Relaxed surfaces of RbZr2Sc4B10O2 (P-6m2)

Miller indices refer to the conventional cell with roughly a = 3.2 Å, c = 24.1 Å. A slab's termination, or an adsorbate's site, needn't be the most stable one. Unless it was free, the lattice is the bulk crystal's, which may come from another functional.

A (0001) slab (20 B, 4 O, 2 Rb, 8 Sc and 4 Zr atoms), relaxed in r2SCAN with the first 28 atoms held:
38
Lattice="3.165 0 0 0 5.482 0 0 0 40.0933" pbc="T T F"
B 1.583 0.914 12.957
B 0 1.827 13.026
B 0 3.655 12.957
B 1.583 4.568 13.026
Sc 0 0 14.728
Sc 1.583 2.741 14.728
B 1.583 0.914 16.494
B 0 1.827 16.492
B 0 3.655 16.494
B 1.583 4.568 16.492
Zr 0 0 18.287
Zr 1.583 2.741 18.287
B 1.583 0.914 20.047
B 0 1.827 20.047
B 0 3.655 20.047
B 1.583 4.568 20.047
Zr 0 0 21.807
Zr 1.583 2.741 21.807
B 1.583 0.914 23.6
B 0 1.827 23.601
B 0 3.655 23.6
B 1.583 4.568 23.601
Sc 0 0 25.365
Sc 1.583 2.741 25.365
B 1.583 0.914 27.136
B 0 1.827 27.068
B 0 3.655 27.136
B 1.583 4.568 27.068
Rb 1.583 0.837 8.02
O 0 1.795 10.098
O 1.583 4.599 10.155
Sc 1.583 2.754 11.078
Sc 0 5.474 11.161
Sc 1.583 2.733 28.933
Sc 0 0.013 29.015
O 0 1.858 29.938
O 1.583 4.536 29.995
Rb 0 3.578 32.074

A (10-14) slab (50 B, 10 O, 5 Rb, 20 Sc and 10 Zr atoms), relaxed in r2SCAN with the first 47 atoms held:
95
Lattice="3.165 0 0 0 26.5617 0 0 0 30.3951" pbc="T T F"
Rb 0 10.264 12.412
B 0 23.545 12.412
O 1.583 12.58 12.459
Zr 1.583 21.564 12.518
B 0 19.553 12.609
B 1.583 4.572 12.842
Sc 0 2.582 12.943
B 1.583 0.598 13.047
O 0 7.57 13.198
B 1.583 19.177 13.442
Sc 0 17.192 13.545
B 1.583 15.264 13.675
B 0 0.219 13.879
Zr 1.583 24.771 13.971
B 0 22.79 14.077
Sc 0 5.824 14.413
B 1.583 3.755 14.478
B 0 14.824 14.479
Sc 1.583 12.817 14.572
Rb 1.583 9.132 14.909
B 1.583 22.413 14.909
O 0 11.449 14.955
Zr 0 20.433 15.014
B 1.583 18.422 15.106
B 0 3.44 15.339
Sc 1.583 1.45 15.44
B 0 26.028 15.544
O 1.583 6.439 15.694
B 0 18.046 15.939
Sc 1.583 16.06 16.042
B 0 14.133 16.172
B 1.583 25.649 16.375
Zr 0 23.639 16.467
B 1.583 21.659 16.573
Sc 1.583 4.693 16.909
B 0 2.624 16.975
B 1.583 13.693 16.975
Sc 0 11.686 17.069
Rb 0 8.001 17.405
B 0 21.282 17.405
O 1.583 10.317 17.452
Zr 1.583 19.302 17.511
B 0 17.29 17.603
B 1.583 2.309 17.835
Sc 0 0.319 17.936
B 1.583 24.896 18.04
O 0 5.307 18.191
Sc 0 4.708 8.008
B 1.583 2.923 8.277
B 0 2.469 8.9
Zr 1.583 0.45 8.978
B 0 25.171 9.211
B 1.583 5.895 9.534
Sc 0 7.877 9.488
B 1.583 24.702 9.861
Zr 0 22.67 9.995
B 1.583 20.814 10.241
B 0 5.663 10.368
Sc 1.583 3.663 10.532
O 1.583 8.618 10.534
B 0 1.667 10.558
B 0 20.355 10.924
Sc 1.583 18.278 10.987
B 0 16.408 11.338
B 1.583 1.296 11.372
Zr 0 25.893 11.524
B 1.583 23.905 11.559
Sc 1.583 6.913 11.926
B 0 4.866 12.01
B 1.583 15.977 11.985
Sc 0 13.98 12.17
B 1.583 16.954 18.433
Sc 0 14.943 18.49
B 1.583 13.028 18.667
B 0 24.403 18.727
Zr 1.583 22.548 18.977
B 0 20.505 19.141
B 0 12.633 19.447
B 1.583 1.637 19.569
Sc 1.583 10.587 19.554
Sc 0 3.886 19.742
B 1.583 20.042 19.804
B 0 1.504 19.964
Rb 1.583 7.023 19.984
O 0 9.253 19.973
Zr 0 18.185 20.026
B 1.583 16.166 20.11
B 0 15.736 20.712
O 1.583 4.576 20.8
Sc 1.583 13.892 21.064
B 0 11.917 21.209
B 1.583 11.495 21.738
Sc 0 9.462 22.07
O 1.583 8.219 22.453
Rb 0 5.849 22.902

A (10-13) slab (40 B, 8 O, 4 Rb, 16 Sc and 8 Zr atoms), relaxed in r2SCAN with the first 40 atoms held:
76
Lattice="3.165 0 0 1.5825 25.5526 0 0 0 29.8947" pbc="T T F"
B 1.583 15.965 12.332
B 1.583 5.242 12.548
O 3.165 8.261 12.609
Sc 3.165 3.272 12.843
B 1.583 23.2 12.862
B 1.583 1.307 13.14
B 3.165 15.606 13.175
Zr 3.165 21.24 13.16
B 1.583 19.247 13.448
Sc 1.583 13.618 13.465
B 3.165 1.012 14.005
Sc 3.165 6.643 13.989
O 3.165 12.293 13.979
Rb 1.583 9.983 14.159
B 1.583 4.589 14.256
B 3.165 18.954 14.313
Zr 3.165 24.573 14.293
Sc 1.583 16.988 14.61
B 1.583 22.612 14.592
B 3.165 15.083 14.928
B 3.165 4.36 15.143
O 1.583 7.379 15.204
Sc 1.583 2.39 15.438
B 3.165 22.318 15.457
B 3.165 0.425 15.736
B 1.583 14.724 15.77
Zr 1.583 20.358 15.755
B 3.165 18.365 16.043
Sc 3.165 12.736 16.06
B 1.583 0.13 16.6
Sc 1.583 5.76 16.584
O 1.583 11.411 16.575
Rb 3.165 9.101 16.754
B 3.165 3.707 16.851
B 1.583 18.072 16.909
Zr 1.583 23.691 16.888
Sc 3.165 16.106 17.205
B 3.165 21.73 17.187
B 1.583 14.201 17.523
B 1.583 3.478 17.738
B 1.583 2.923 8.309
B 3.165 2.767 8.744
Zr 1.583 0.673 9.109
B 1.583 24.434 9.525
B 3.165 24.054 10.214
Sc 1.583 4.196 10.296
B 3.165 2.166 10.544
Zr 1.583 22.062 10.553
B 3.165 20.253 10.975
B 1.583 1.881 11.394
Sc 1.583 7.425 11.562
B 3.165 5.462 11.707
B 1.583 19.863 11.703
Zr 1.583 25.461 11.738
Sc 3.165 17.795 11.928
B 3.165 23.468 11.981
O 3.165 6.501 17.787
Sc 3.165 1.437 17.946
B 1.583 21.335 17.935
B 3.165 13.898 18.345
Zr 3.165 19.51 18.352
Sc 1.583 11.859 18.638
B 1.583 17.491 18.673
O 3.165 10.574 19.179
B 3.165 17.136 19.32
Sc 3.165 5.157 19.435
Rb 1.583 8.327 19.405
B 1.583 2.877 19.497
Sc 1.583 15.301 19.834
B 3.165 2.773 19.891
B 3.165 13.346 20.168
O 1.583 5.945 20.428
B 1.583 12.969 20.73
Sc 3.165 10.972 21.247
O 1.583 9.766 21.744
Rb 3.165 7.43 22.392

A (10-12) slab (40 B, 8 O, 4 Rb, 16 Sc and 8 Zr atoms), relaxed in r2SCAN with the first 36 atoms held:
76
Lattice="3.165 0 0 0 24.8066 0 0 0 29.3717" pbc="T T F"
B 1.583 5.905 12.296
Sc 1.583 14.33 12.331
B 1.583 23.393 12.511
B 0 19.726 12.617
Sc 0 3.976 12.795
O 0 13.067 12.981
Sc 1.583 17.802 13.118
B 1.583 2.053 13.296
Rb 1.583 10.788 13.402
B 0 23.191 13.402
Sc 0 7.448 13.582
B 0 15.94 13.633
Zr 1.583 21.273 13.904
B 1.583 5.434 14.063
B 0 1.85 14.187
B 0 19.321 14.399
B 1.583 15.671 14.509
O 1.583 8.308 14.714
Zr 1.583 24.706 14.682
B 0 5.299 14.969
Sc 0 13.724 15.004
B 0 22.788 15.184
B 1.583 19.12 15.29
Sc 1.583 3.37 15.468
O 1.583 12.461 15.655
Sc 0 17.196 15.791
B 0 1.447 15.97
Rb 0 10.182 16.075
B 1.583 22.586 16.075
Sc 1.583 6.842 16.255
B 1.583 15.334 16.306
Zr 0 20.667 16.577
B 0 4.828 16.736
B 1.583 1.244 16.86
B 1.583 18.715 17.072
B 0 15.065 17.182
B 1.583 3.174 8.309
B 0 3.061 8.763
Zr 1.583 1.024 9.352
B 0 20.328 9.431
B 1.583 20.241 9.879
B 0 24.111 9.961
Sc 1.583 4.623 10.164
Sc 0 18.156 10.421
B 0 2.641 10.62
B 1.583 23.822 10.704
Sc 1.583 7.917 11.025
B 1.583 16.499 11.139
Zr 0 21.921 11.206
B 0 6 11.434
B 1.583 2.449 11.498
B 1.583 19.883 11.726
O 0 8.857 11.901
B 0 16.23 11.868
Zr 0 0.525 12.057
Zr 0 24.055 17.334
O 0 7.7 17.37
B 1.583 4.687 17.614
Sc 1.583 13.103 17.667
B 0 18.543 17.934
B 1.583 22.177 17.945
Sc 0 2.671 18.06
O 0 11.872 18.338
Sc 1.583 16.586 18.468
B 0 21.854 18.682
Rb 1.583 9.674 18.797
B 0 14.732 19.034
Sc 0 6.532 19.151
Zr 1.583 20.089 19.178
B 1.583 4.274 19.438
B 1.583 14.405 19.643
B 0 4.211 19.843
O 1.583 7.409 20.055
Sc 0 12.48 20.354
O 1.583 11.329 20.977
Rb 0 9.1 21.872

A (10-11) slab (40 B, 8 O, 4 Rb, 16 Sc and 8 Zr atoms), relaxed in r2SCAN with the first 47 atoms held:
76
Lattice="3.165 0 0 1.5825 24.3481 0 0 0 31.3873" pbc="T T F"
B 3.165 16.652 12.207
Zr 3.165 1.132 12.287
B 3.165 20.096 12.597
Sc 3.165 4.668 12.688
B 3.165 23.628 12.997
Sc 3.165 8.205 13.089
B 1.583 16.481 13.107
B 1.583 2.812 13.397
B 1.583 19.995 13.505
B 1.583 6.256 13.787
Sc 3.165 14.6 13.813
B 1.583 23.525 13.905
O 1.583 9.184 14.119
Sc 3.165 18.137 14.214
B 3.165 2.708 14.305
O 1.583 13.415 14.598
Zr 3.165 21.673 14.615
B 3.165 6.222 14.703
B 1.583 16.343 14.93
Zr 1.583 0.823 15.011
Rb 3.165 11.197 15.267
B 1.583 19.788 15.32
Sc 1.583 4.359 15.411
B 1.583 23.32 15.721
Sc 1.583 7.897 15.812
B 3.165 16.172 15.83
B 3.165 2.503 16.121
B 3.165 19.686 16.228
B 3.165 5.948 16.511
Sc 1.583 14.291 16.537
B 3.165 23.217 16.628
O 3.165 8.876 16.843
Sc 1.583 17.829 16.937
B 1.583 2.399 17.028
O 3.165 13.107 17.322
Zr 1.583 21.365 17.338
B 1.583 5.913 17.427
Zr 3.165 0.515 17.734
B 3.165 16.035 17.654
Rb 1.583 10.888 17.99
B 3.165 19.479 18.044
Sc 3.165 4.051 18.135
B 3.165 23.011 18.444
Sc 3.165 7.588 18.536
B 1.583 15.863 18.554
B 1.583 19.378 18.952
B 1.583 5.639 19.234
B 1.583 3.454 8.348
B 3.165 3.391 8.787
Zr 1.583 1.372 9.565
Sc 1.583 5.193 10.009
B 1.583 20.291 10.252
B 1.583 24.072 10.34
B 3.165 3.138 10.663
B 3.165 20.251 10.712
B 3.165 23.858 11.123
B 3.165 6.534 11.237
Sc 1.583 18.229 11.442
B 1.583 3.02 11.55
Zr 1.583 22.039 11.858
B 1.583 6.551 12.016
Sc 3.165 13.886 19.266
B 1.583 22.791 19.263
O 1.583 8.529 19.644
Sc 3.165 17.566 19.649
B 3.165 5.698 19.923
Zr 3.165 21.115 19.971
O 1.583 12.779 20.061
B 1.583 15.756 20.432
B 3.165 15.553 20.984
Sc 1.583 7.184 21.231
Rb 3.165 10.503 21.325
Sc 1.583 13.696 22.007
O 3.165 7.797 22.394
O 3.165 12.814 22.704
Rb 1.583 7.882 24.587

A (10-10) slab (40 B, 8 O, 4 Rb, 16 Sc and 8 Zr atoms), relaxed in r2SCAN with the first 44 atoms held:
76
Lattice="3.165 0 0 0 24.1933 0 0 0 30.5186" pbc="T T F"
Zr 0 1.76 12.518
Sc 0 5.319 12.518
Sc 0 8.879 12.518
Sc 0 15.314 12.518
Sc 0 18.875 12.518
Zr 0 22.433 12.518
B 1.583 0 13.432
B 1.583 3.554 13.432
B 1.583 7.021 13.432
O 1.583 9.967 13.432
O 1.583 14.226 13.432
B 1.583 17.172 13.432
B 1.583 20.639 13.432
B 0 0 14.346
B 0 3.553 14.346
B 0 7.09 14.346
Rb 0 12.097 14.346
B 0 17.104 14.346
B 0 20.64 14.346
Zr 1.583 1.76 15.259
Sc 1.583 5.319 15.259
Sc 1.583 8.879 15.259
Sc 1.583 15.314 15.259
Sc 1.583 18.875 15.259
Zr 1.583 22.433 15.259
B 0 0 16.173
B 0 3.554 16.173
B 0 7.021 16.173
O 0 9.967 16.173
O 0 14.226 16.173
B 0 17.172 16.173
B 0 20.639 16.173
B 1.583 0 17.087
B 1.583 3.553 17.087
B 1.583 7.09 17.087
Rb 1.583 12.097 17.087
B 1.583 17.104 17.087
B 1.583 20.64 17.087
Zr 0 1.76 18
Sc 0 5.319 18
Sc 0 8.879 18
Sc 0 15.314 18
Sc 0 18.875 18
Zr 0 22.433 18
B 1.583 3.617 8.346
B 1.583 20.576 8.346
B 0 3.609 8.803
B 0 20.584 8.803
Zr 1.583 1.763 9.811
Sc 1.583 5.526 9.802
Sc 1.583 18.667 9.802
Zr 1.583 22.43 9.811
B 0 0 10.71
B 0 3.589 10.69
B 0 20.604 10.69
B 0 7.014 10.866
B 0 17.179 10.866
B 1.583 0 11.591
B 1.583 3.563 11.583
B 1.583 7.115 11.636
B 1.583 17.078 11.636
B 1.583 20.63 11.583
O 1.583 9.968 18.916
O 1.583 14.225 18.916
B 1.583 0 19.006
B 1.583 7.013 18.978
B 1.583 17.18 18.978
B 0 0 19.514
B 0 7.199 19.64
B 0 16.995 19.64
Rb 0 12.097 19.911
Sc 1.583 8.982 20.757
Sc 1.583 15.211 20.757
O 0 9.967 21.598
O 0 14.227 21.598
Rb 1.583 12.097 22.98
